Relaxed crystal structures

Ba2CuZn (P63/mmc), relaxed in vdW-DF-cx:
{"group": "P6_3/mmc", "cell": {"a": 4.48, "c": 16.161}, "sites": [["Ba", "4f", "1/3", "2/3", 0.6211], ["Cu", "2b", 0, 0, 0.25], ["Zn", "2c", "1/3", "2/3", 0.25]]}

Ba2RhZn (P63/mmc), relaxed in vdW-DF-cx:
{"group": "P6_3/mmc", "cell": {"a": 4.417, "c": 16.268}, "sites": [["Ba", "4f", "1/3", "2/3", 0.6229], ["Rh", "2c", "1/3", "2/3", 0.25], ["Zn", "2b", 0, 0, 0.25]]}

Ba2PtZn (P63/mmc), relaxed in vdW-DF-cx:
{"group": "P6_3/mmc", "cell": {"a": 4.492, "c": 16.118}, "sites": [["Ba", "4f", "1/3", "2/3", 0.6223], ["Pt", "2c", "1/3", "2/3", 0.25], ["Zn", "2b", 0, 0, 0.25]]}

LiBa2Cu (P63/mmc), relaxed in vdW-DF-cx:
{"group": "P6_3/mmc", "cell": {"a": 4.56, "c": 16.286}, "sites": [["Li", "2c", "1/3", "2/3", 0.25], ["Ba", "4f", "1/3", "2/3", 0.6155], ["Cu", "2b", 0, 0, 0.25]]}

LiBa2Cu (P63/mmc), relaxed in r2SCAN+rVV10:
{"group": "P6_3/mmc", "cell": {"a": 4.644, "c": 16.614}, "sites": [["Li", "2c", "1/3", "2/3", 0.25], ["Ba", "4f", "1/3", "2/3", 0.6183], ["Cu", "2b", 0, 0, 0.25]]}

Ba2RhCu (P63/mmc), relaxed in vdW-DF-cx:
{"group": "P6_3/mmc", "cell": {"a": 4.362, "c": 16.169}, "sites": [["Ba", "4f", "1/3", "2/3", 0.6264], ["Rh", "2c", "1/3", "2/3", 0.25], ["Cu", "2b", 0, 0, 0.25]]}

Ba2RhAg (P63/mmc), relaxed in vdW-DF-cx:
{"group": "P6_3/mmc", "cell": {"a": 4.593, "c": 15.988}, "sites": [["Ba", "4f", "1/3", "2/3", 0.6261], ["Rh", "2c", "1/3", "2/3", 0.25], ["Ag", "2b", 0, 0, 0.25]]}

Ba2CuCd (P63/mmc), relaxed in vdW-DF-cx:
{"group": "P6_3/mmc", "cell": {"a": 4.68, "c": 16.065}, "sites": [["Ba", "4f", "1/3", "2/3", 0.6188], ["Cu", "2b", 0, 0, 0.25], ["Cd", "2c", "1/3", "2/3", 0.25]]}

Ba2PtCu (P63/mmc), relaxed in vdW-DF-cx:
{"group": "P6_3/mmc", "cell": {"a": 4.453, "c": 16.172}, "sites": [["Ba", "4f", "1/3", "2/3", 0.6269], ["Pt", "2c", "1/3", "2/3", 0.25], ["Cu", "2b", 0, 0, 0.25]]}
